Relaxed surfaces of KZr8Ge8Sb4Te4 (Cmmm)

Miller indices refer to the conventional cell with roughly a = 5.4 Å, b = 40.0 Å, c = 5.4 Å. A slab's termination, or an adsorbate's site, needn't be the most stable one. Unless it was free, the lattice is the bulk crystal's, which may come from another functional.

A (010) slab (16 Ge, 2 K, 8 Sb, 8 Te and 16 Zr atoms), relaxed in r2SCAN+rVV10:
50
Lattice="7.5643 0 0 0 7.5643 0 0 0 36.2678" pbc="T T F"
K 0 0 8.055
Te 1.887 1.887 10.307
Te 5.677 1.887 10.307
Te 1.887 5.677 10.307
Te 5.677 5.677 10.307
Zr 3.782 3.782 11.646
Zr 0 0 11.703
Zr 3.782 0 11.651
Zr 0 3.782 11.651
Ge 1.898 0 13.808
Ge 5.666 0 13.808
Ge 0 1.898 13.808
Ge 3.782 1.892 13.794
Ge 1.892 3.782 13.794
Ge 5.672 3.782 13.794
Ge 0 5.666 13.808
Ge 3.782 5.672 13.794
Zr 1.893 1.893 15.955
Zr 5.672 1.893 15.955
Zr 1.893 5.672 15.955
Zr 5.672 5.672 15.954
Sb 0 0 17.178
Sb 3.783 0 17.181
Sb 0 3.783 17.181
Sb 3.783 3.783 17.182
Sb 1.891 1.891 19.086
Sb 5.674 1.891 19.087
Sb 1.891 5.674 19.087
Sb 5.674 5.674 19.09
Zr 0.002 0.002 20.313
Zr 3.78 0.002 20.313
Zr 0.002 3.78 20.313
Zr 3.78 3.781 20.313
Ge 1.891 0.001 22.474
Ge 5.673 0.007 22.46
Ge 0.001 1.891 22.474
Ge 3.781 1.891 22.474
Ge 1.891 3.781 22.474
Ge 5.673 3.775 22.46
Ge 0.007 5.673 22.46
Ge 3.775 5.673 22.46
Zr 1.891 1.891 24.622
Zr 5.673 1.891 24.616
Zr 1.891 5.673 24.616
Zr 5.673 5.673 24.565
Te 3.786 3.786 25.961
Te 7.561 3.786 25.961
Te 3.786 7.561 25.961
Te 7.56 7.56 25.961
K 5.673 5.673 28.213

A (171) slab (32 Ge, 4 K, 16 Sb, 16 Te and 32 Zr atoms), relaxed in r2SCAN+rVV10:
100
Lattice="7.5643 0 0 -1.8911 24.5773 0 0 0 28.1985" pbc="T T F"
Ge 0 20.297 7.81
Ge 3.782 20.291 7.809
Sb 0 24.499 8.057
Sb 3.781 24.499 8.056
Zr 3.782 17.65 8.438
Zr -0.001 17.656 8.437
Zr 1.892 22.272 8.897
Zr 5.672 22.272 8.897
Te 1.883 15.478 8.95
Te 5.68 15.478 8.95
Ge 1.891 5.098 9.361
Ge 5.674 5.098 9.361
K 0 11.759 9.421
Ge 1.892 19.482 9.36
Ge 5.673 19.482 9.36
Te 5.657 8.913 9.549
Te 1.908 8.914 9.55
Zr 1.888 2.398 9.777
Zr 5.678 2.398 9.777
Sb 0.001 0.302 10.522
Sb 3.783 0.304 10.52
Zr 3.782 6.974 10.539
Zr 0 7.017 10.576
Ge 0 4.198 10.902
Ge 3.783 4.18 10.908
Ge 0 18.376 11.063
Ge 3.782 18.371 11.061
Sb 0 22.187 11.131
Sb 3.782 22.187 11.131
Zr 0 15.576 11.337
Zr 3.782 15.565 11.332
Te 1.893 13.404 12.158
Te 5.671 13.404 12.158
Zr 1.891 20.182 12.165
Zr 5.672 20.182 12.165
K 3.782 10.229 12.315
Ge 1.894 3.086 12.523
Ge 5.672 3.086 12.523
Ge 1.892 17.338 12.563
Ge 5.671 17.338 12.563
Zr 1.892 0.256 12.866
Zr 5.673 0.256 12.866
Te 1.897 7.017 12.869
Te 5.668 7.017 12.869
Zr 0 4.845 13.719
Zr 3.782 4.865 13.734
Sb 1.891 22.783 13.786
Sb 5.673 22.783 13.786
Ge 0 2.05 14.054
Ge 3.782 2.054 14.054
Ge 0 16.28 14.144
Ge 3.782 16.284 14.144
Sb 0 20.128 14.412
Sb 3.782 20.129 14.413
Zr 0 13.469 14.464
Zr 3.782 13.489 14.48
Te 1.885 11.317 15.33
Te 5.679 11.317 15.33
Zr 1.89 18.078 15.332
Zr 5.673 18.078 15.332
Ge 1.89 0.996 15.636
Ge 5.675 0.996 15.636
Ge 1.888 15.248 15.676
Ge 5.675 15.248 15.676
K 0 8.105 15.883
Te 1.889 4.93 16.04
Te 5.676 4.93 16.04
Zr 0 22.73 16.034
Zr 3.783 22.729 16.034
Zr 0 2.769 16.867
Zr 3.782 2.757 16.861
Sb 1.891 20.724 17.068
Sb 5.674 20.725 17.068
Ge 1.891 24.536 17.136
Ge 5.674 24.54 17.137
Ge 3.782 14.136 17.297
Ge -0.001 14.154 17.291
Zr 3.782 11.317 17.622
Zr 0 11.36 17.659
Sb -0.001 18.03 17.679
Sb 3.781 18.032 17.676
Zr 1.894 15.936 18.421
Zr 5.668 15.936 18.422
Te 1.874 9.42 18.648
Te 5.69 9.421 18.649
K 3.783 6.575 18.777
Ge 1.891 13.236 18.837
Ge 5.672 13.236 18.837
Ge -0.001 23.429 18.838
Ge 3.782 23.429 18.839
Te 1.899 2.856 19.248
Te 5.666 2.856 19.248
Zr -0.001 20.64 19.301
Zr 3.783 20.639 19.301
Zr 0 0.684 19.76
Zr 3.783 0.678 19.761
Sb 1.891 18.412 20.142
Sb 5.675 18.412 20.142
Ge 1.891 22.614 20.389
Ge 5.673 22.62 20.39

A (130) slab (24 Ge, 3 K, 12 Sb, 12 Te and 24 Zr atoms), relaxed in r2SCAN+rVV10:
75
Lattice="5.3488 0 0 0 22.2077 0 0 0 29.602" pbc="T T F"
Sb 0 14.313 7.831
Zr 2.674 13.333 7.95
Te 0 7.205 8.276
Ge 1.375 10.814 8.302
Ge 3.973 10.814 8.302
Te 2.674 1.103 8.36
Sb 2.674 16.491 8.748
Zr 0 22.18 8.659
Zr 2.674 8.404 8.834
Ge 1.351 19.82 8.849
Ge 3.997 19.82 8.849
Zr 0 17.35 9.326
K 0 3.839 9.653
Zr 0 12.468 10.207
Sb 2.674 13.593 10.721
Te 2.674 6.195 10.801
Ge 1.34 9.963 10.773
Ge 4.009 9.963 10.773
Zr 2.674 21.431 10.854
Zr 0 7.471 11.227
Ge 1.322 18.966 11.308
Ge 4.027 18.966 11.308
Te 0 0.559 11.404
Sb 0 15.328 11.374
Zr 2.674 16.481 11.773
Zr 2.674 11.496 12.798
Sb 0 12.621 13.208
Te 0 5.257 13.254
Ge 1.344 8.992 13.281
Ge 4.005 8.992 13.281
Zr 0 20.474 13.366
Zr 2.674 6.505 13.757
Ge 1.346 18.017 13.827
Ge 4.002 18.017 13.827
Te 2.674 21.771 13.82
Sb 2.674 14.427 13.902
Zr 0 15.541 14.311
K 0 1.932 14.801
Zr 0 10.531 15.291
Sb 2.674 11.646 15.7
Te 2.674 4.302 15.782
Ge 1.346 8.055 15.775
Ge 4.002 8.055 15.775
Zr 2.674 19.568 15.845
Zr 0 5.598 16.236
Ge 1.344 17.081 16.321
Ge 4.005 17.081 16.321
Te 0 20.815 16.348
Sb 0 13.452 16.394
Zr 2.674 14.576 16.804
Zr 2.674 9.592 17.829
Te 0 3.306 18.198
Sb 0 10.745 18.228
Ge 1.322 7.107 18.294
Ge 4.027 7.107 18.294
Zr 0 18.602 18.375
Zr 2.674 4.642 18.748
Ge 1.34 16.109 18.829
Ge 4.009 16.109 18.829
Te 2.674 19.878 18.801
Sb 2.674 12.479 18.881
Zr 0 13.604 19.395
K 0 0.026 19.949
Zr 0 8.723 20.276
Ge 1.351 6.252 20.753
Ge 3.997 6.252 20.753
Zr 2.674 17.669 20.768
Zr 0 3.892 20.943
Sb 2.674 9.582 20.854
Te 2.674 2.761 21.242
Ge 1.375 15.259 21.3
Ge 3.973 15.259 21.3
Te 0 18.867 21.326
Zr 2.674 12.74 21.652
Sb 0 11.76 21.771

A (110) slab (16 Ge, 2 K, 8 Sb, 8 Te and 16 Zr atoms), relaxed in r2SCAN+rVV10 with the first 20 atoms held:
50
Lattice="5.3488 0 0 0 20.8798 0 0 0 25.5218" pbc="T T F"
Ge 1.339 14.736 10.666
Ge 4.009 14.736 10.666
Zr 2.674 8.109 11.156
Sb 0 9.323 11.313
Sb 2.674 11.213 11.557
Zr 0 12.428 11.714
Ge 1.339 5.801 12.208
Ge 4.009 5.801 12.208
Zr 2.674 16.699 12.265
Te 0 18.03 12.437
Te 0 2.165 13.085
Zr 2.674 3.496 13.257
Ge 1.339 14.394 13.313
Ge 4.009 14.394 13.313
Zr 0 7.767 13.808
Sb 2.674 8.982 13.965
Sb 0 10.872 14.209
Zr 2.674 12.085 14.366
Ge 1.339 5.459 14.856
Ge 4.009 5.459 14.856
Te 0 3.266 7.567
Ge 1.333 14.971 8.136
Ge 4.015 14.971 8.136
Zr 2.674 4.126 8.287
Sb 2.674 9.543 8.429
Sb 0 12.214 8.364
Zr 0 8.417 8.662
Zr 2.674 12.687 9.097
Ge 1.348 6.139 9.531
Ge 4 6.139 9.531
Zr 0 16.911 9.617
Te 2.674 18.283 9.655
K 0 20.815 10.099
Te 2.674 2.405 10.5
Zr 0 3.844 10.644
Zr 0 16.35 14.877
Te 2.674 17.789 15.021
K 0 20.259 15.422
Te 2.674 1.911 15.867
Zr 0 3.283 15.904
Ge 1.348 14.056 15.99
Ge 4 14.056 15.99
Zr 2.674 7.508 16.425
Zr 0 11.778 16.86
Sb 2.674 10.652 17.093
Sb 0 7.98 17.158
Zr 2.674 16.068 17.235
Ge 1.333 5.224 17.386
Ge 4.015 5.224 17.386
Te 0 16.929 17.955

A (021) slab (16 Ge, 2 K, 8 Sb, 8 Te and 16 Zr atoms), relaxed in r2SCAN+rVV10 with the first 18 atoms held:
50
Lattice="5.3488 0 0 -2.6744 21.3874 0 0 0 25.83" pbc="T T F"
Ge -1.335 15.222 11.123
Ge 1.335 15.222 11.123
Sb 2.674 9.772 11.152
Zr 0 8.586 11.458
Te 0 18.94 11.546
Zr 2.674 17.613 11.889
Zr 2.674 4.416 12.535
Te 0 3.116 12.871
Zr 0 13.471 12.959
Ge 1.339 6.833 13.29
Ge 4.009 6.833 13.29
Sb 2.674 12.286 13.265
Sb 0 10.439 13.742
Ge -1.335 15.892 13.717
Ge 1.335 15.892 13.717
Zr 2.674 9.254 14.048
Te 2.674 19.609 14.136
Zr 0 18.309 14.471
Sb 2.674 11.019 7.825
Zr 0 12.196 7.961
Sb 0 8.379 8.127
Ge 1.332 5.632 8.267
Ge 4.016 5.632 8.267
Ge -1.297 14.629 8.602
Ge 1.297 14.629 8.602
Zr 2.674 8.007 8.903
Te 2.674 18.23 8.969
Zr 0 16.984 9.372
Zr 0 3.905 9.962
Te 2.674 2.556 10.137
Zr 2.674 12.762 10.304
Sb 0 11.576 10.68
K 0 0.032 10.817
Ge 1.339 6.207 10.76
Ge 4.01 6.207 10.76
Zr 0 5.084 15.084
Te 2.674 3.656 15.402
Zr 2.674 14.065 15.48
Ge 1.349 7.506 15.909
Ge 4 7.506 15.909
Sb 0 13.082 15.918
K 0 1.289 16.308
Ge -1.327 16.439 16.274
Ge 1.327 16.439 16.274
Zr 0 9.894 16.502
Sb 2.674 10.921 16.585
Zr 2.674 18.739 16.789
Te 0 19.849 17.197
Zr 2.674 5.652 17.375
Te 0 4.866 18.206

A (041) slab (24 Ge, 3 K, 12 Sb, 12 Te and 24 Zr atoms), relaxed in r2SCAN+rVV10 with the first 33 atoms held:
75
Lattice="5.3488 0 0 -2.6744 23.3077 0 0 0 29.8719" pbc="T T F"
Ge -1.335 21.908 12.174
Ge 1.335 21.908 12.174
Zr 0 1.127 12.371
Te 2.674 12.47 12.532
Te 0 18.189 12.588
Zr 0 6.224 12.749
Ge 1.335 8.753 12.95
Ge 4.014 8.753 12.95
Zr 0 11.277 13.148
Sb 2.674 5.136 13.31
K 2.674 15.943 13.748
Sb 0 3.442 14.186
Zr 0 20.609 14.348
Ge -1.335 23.133 14.546
Ge 1.335 23.133 14.546
Zr 2.674 2.355 14.747
Te 0 13.697 14.908
Te 2.674 19.416 14.964
Zr 2.674 7.451 15.125
Ge 1.335 9.978 15.322
Ge 4.014 9.978 15.322
Zr 2.674 12.48 15.537
Sb 0 6.362 15.687
Sb 2.674 4.671 16.561
Zr 2.674 21.861 16.711
Ge 1.339 1.055 16.926
Ge 4.009 1.055 16.926
Zr 0 3.582 17.123
Te 2.674 14.925 17.284
Te 0 20.644 17.34
Zr 0 8.678 17.501
Ge 1.335 11.207 17.702
Ge 4.014 11.207 17.702
Te 2.674 10.008 7.789
Sb 2.674 2.82 8.192
Zr 0 3.838 8.162
Ge 1.297 6.379 8.212
Ge 4.051 6.379 8.212
Zr 0 8.839 8.469
K 2.674 13.569 9.116
Sb 0 0.783 9.365
Te 2.674 17.266 9.613
Zr 0 18.429 9.807
Ge -1.344 20.803 9.787
Ge 1.344 20.803 9.787
Zr 0 23.3 10.019
Te 0 11.266 10.175
Zr 2.674 4.951 10.312
Ge 1.337 7.511 10.567
Ge 4.012 7.511 10.567
Zr 2.674 10.036 10.749
Sb 0 3.877 10.946
Sb 2.674 2.239 11.806
Zr 2.674 19.442 11.939
Zr 0 13.696 17.922
Sb 2.674 7.566 18.062
K 2.674 18.364 18.636
Sb 0 5.93 18.924
Zr 0 23.053 19.148
Ge 1.339 2.301 19.299
Ge 4.01 2.301 19.299
Zr 2.674 4.857 19.554
Te 2.674 21.872 19.685
Zr 2.674 9.808 19.852
Ge -1.324 12.296 20.079
Ge 1.324 12.296 20.079
Zr 2.674 14.655 20.073
Te 0 15.817 20.218
Sb 0 9.017 20.505
Zr 0 0.978 21.41
Ge 1.3 3.444 21.653
Ge 4.049 3.444 21.653
Zr 0 5.979 21.715
Sb 2.674 6.995 21.657
Te 0 23.224 22.076

A (150) slab (24 Ge, 3 K, 12 Sb, 12 Te and 24 Zr atoms), relaxed in r2SCAN+rVV10:
75
Lattice="5.3488 0 0 0 24.65 0 0 0 30.7909" pbc="T T F"
Te 2.674 16.741 7.827
Zr 0 17.732 8.598
Ge 1.299 20.206 8.585
Ge 4.05 20.206 8.585
Zr 0 22.741 8.757
Sb 2.674 23.728 8.861
Te 0 15.156 10.076
Sb 0 1.02 10.188
Zr 2.674 16.299 10.724
Ge 1.338 18.853 10.826
Ge 4.011 18.853 10.826
Zr 2.674 21.424 10.79
Zr 2.674 1.753 10.934
Ge 1.331 4.282 10.972
Ge 4.017 4.282 10.972
K 0 11.472 11.07
Te 0 7.818 11.215
Zr 2.674 6.64 11.304
Sb 0 22.421 11.526
Te 2.674 13.713 12.265
Sb 2.674 23.99 12.511
Zr 0 14.88 13.029
Zr 0 0.386 13.144
Ge 1.332 17.383 13.072
Ge 4.017 17.383 13.072
Zr 0 19.938 13.118
Ge 1.355 2.913 13.204
Ge 3.994 2.913 13.204
Zr 0 5.398 13.261
Sb 2.674 20.953 13.754
Te 2.674 6.611 14.108
Te 0 12.276 14.549
Sb 0 22.582 14.803
Zr 2.674 13.432 15.246
Ge 1.333 15.947 15.322
Ge 4.015 15.947 15.322
K 0 8.705 15.395
Zr 2.674 18.474 15.358
Zr 2.674 23.585 15.432
Ge 1.333 1.463 15.469
Ge 4.015 1.463 15.469
Zr 2.674 3.977 15.545
Sb 0 19.477 15.988
Te 0 5.133 16.242
Te 2.674 10.799 16.683
Sb 2.674 21.107 17.037
Zr 0 12.012 17.53
Ge 1.355 14.496 17.587
Ge 3.994 14.496 17.587
Zr 0 17.023 17.647
Ge 1.332 0.026 17.718
Ge 4.017 0.026 17.718
Zr 0 22.121 17.673
Zr 0 2.53 17.762
Sb 2.674 18.069 18.279
Te 2.674 3.696 18.526
Sb 0 19.638 19.265
Zr 2.674 10.77 19.487
Te 0 9.592 19.576
K 0 5.937 19.72
Ge 1.331 13.127 19.819
Ge 4.017 13.127 19.819
Zr 2.674 15.657 19.857
Zr 2.674 20.635 20.001
Ge 1.338 23.207 19.965
Ge 4.011 23.207 19.965
Zr 2.674 1.11 20.067
Sb 0 16.39 20.602
Te 0 2.253 20.715
Sb 2.674 18.331 21.93
Zr 0 19.318 22.033
Ge 1.299 21.854 22.206
Ge 4.05 21.854 22.206
Zr 0 24.327 22.193
Te 2.674 0.669 22.964

A (150) slab (40 Ge, 5 K, 20 Sb, 20 Te and 40 Zr atoms), relaxed in r2SCAN+rVV10:
125
Lattice="5.3488 0 0 0 24.65 0 0 0 39.7776" pbc="T T F"
Te 2.674 16.747 7.811
Zr 0 17.739 8.584
Ge 1.3 20.214 8.573
Ge 4.049 20.214 8.573
Zr 0 22.753 8.75
Sb 2.674 23.743 8.882
Te 0 15.158 10.056
Sb 0 1.038 10.191
Zr 2.674 16.301 10.709
Ge 1.335 18.857 10.81
Ge 4.014 18.857 10.81
Zr 2.674 21.423 10.786
Zr 2.674 1.757 10.945
Ge 1.331 4.285 10.995
Ge 4.018 4.285 10.995
K 0 11.453 11.074
Te 0 7.815 11.245
Zr 2.674 6.641 11.338
Sb 0 22.417 11.515
Te 2.674 13.709 12.26
Sb 2.674 23.989 12.512
Zr 0 14.877 13.005
Zr 0 0.381 13.142
Ge 1.329 17.386 13.052
Ge 4.02 17.386 13.052
Zr 0 19.941 13.107
Ge 1.353 2.908 13.221
Ge 3.995 2.908 13.221
Zr 0 5.391 13.29
Sb 2.674 20.954 13.739
Te 2.674 6.606 14.138
Te 0 12.27 14.53
Sb 0 22.575 14.799
Zr 2.674 13.407 15.251
Ge 1.341 15.936 15.291
Ge 4.008 15.936 15.291
Zr 2.674 18.476 15.336
K 0 8.717 15.385
Zr 2.674 23.583 15.435
Ge 1.331 1.453 15.477
Ge 4.018 1.453 15.477
Zr 2.674 3.969 15.564
Sb 0 19.499 15.995
Te 0 5.119 16.268
Te 2.674 10.833 16.771
Sb 2.674 21.103 17.026
Zr 0 11.979 17.521
Ge 1.341 14.491 17.543
Ge 4.008 14.491 17.543
Zr 0 17.018 17.58
Ge 1.343 0.013 17.735
Ge 4.006 0.013 17.735
Zr 0 22.131 17.693
Zr 0 2.518 17.763
Sb 2.674 18.049 18.242
Te 2.674 3.67 18.528
Te 0 9.377 19.016
Sb 0 19.653 19.282
Zr 2.674 10.512 19.749
Ge 1.341 13.039 19.797
Ge 4.008 13.039 19.797
Zr 2.674 15.577 19.831
K 0 5.803 19.889
Zr 2.674 20.679 19.947
Zr 2.674 1.095 20.029
Ge 1.341 23.217 19.981
Ge 4.008 23.217 19.981
Sb 0 16.603 20.496
Te 0 2.229 20.761
Te 2.674 7.936 21.25
Sb 2.674 18.207 21.536
Zr 0 9.088 22.014
Ge 1.343 11.593 22.042
Ge 4.006 11.593 22.042
Zr 0 14.125 22.084
Zr 0 19.238 22.198
Ge 1.341 21.765 22.235
Ge 4.008 21.765 22.235
Zr 0 24.277 22.256
Sb 2.674 15.154 22.752
Te 2.674 0.773 23.007
Te 0 6.487 23.51
Sb 0 16.758 23.783
Zr 2.674 7.637 24.214
Ge 1.331 10.153 24.301
Ge 4.018 10.153 24.301
Zr 2.674 12.673 24.342
K 0 2.89 24.393
Zr 2.674 17.781 24.442
Ge 1.341 20.32 24.486
Ge 4.008 20.32 24.486
Zr 2.674 22.849 24.527
Sb 0 13.681 24.979
Te 0 23.986 25.248
Te 2.674 5 25.64
Sb 2.674 15.302 26.039
Zr 0 6.216 26.487
Ge 1.353 8.698 26.557
Ge 3.995 8.698 26.557
Zr 0 11.226 26.635
Zr 0 16.315 26.671
Ge 1.329 18.871 26.726
Ge 4.02 18.871 26.726
Zr 0 21.38 26.773
Sb 2.674 12.268 27.266
Te 2.674 22.548 27.517
Sb 0 13.84 28.263
Zr 2.674 4.966 28.44
Te 0 3.791 28.532
K 0 0.153 28.704
Ge 1.331 7.322 28.783
Ge 4.018 7.322 28.783
Zr 2.674 9.849 28.832
Zr 2.674 14.834 28.991
Ge 1.335 17.4 28.968
Ge 4.014 17.4 28.968
Zr 2.674 19.955 29.069
Sb 0 10.568 29.587
Te 0 21.098 29.722
Sb 2.674 12.514 30.895
Zr 0 13.503 31.028
Ge 1.3 16.042 31.205
Ge 4.049 16.042 31.205
Zr 0 18.517 31.194
Te 2.674 19.509 31.966
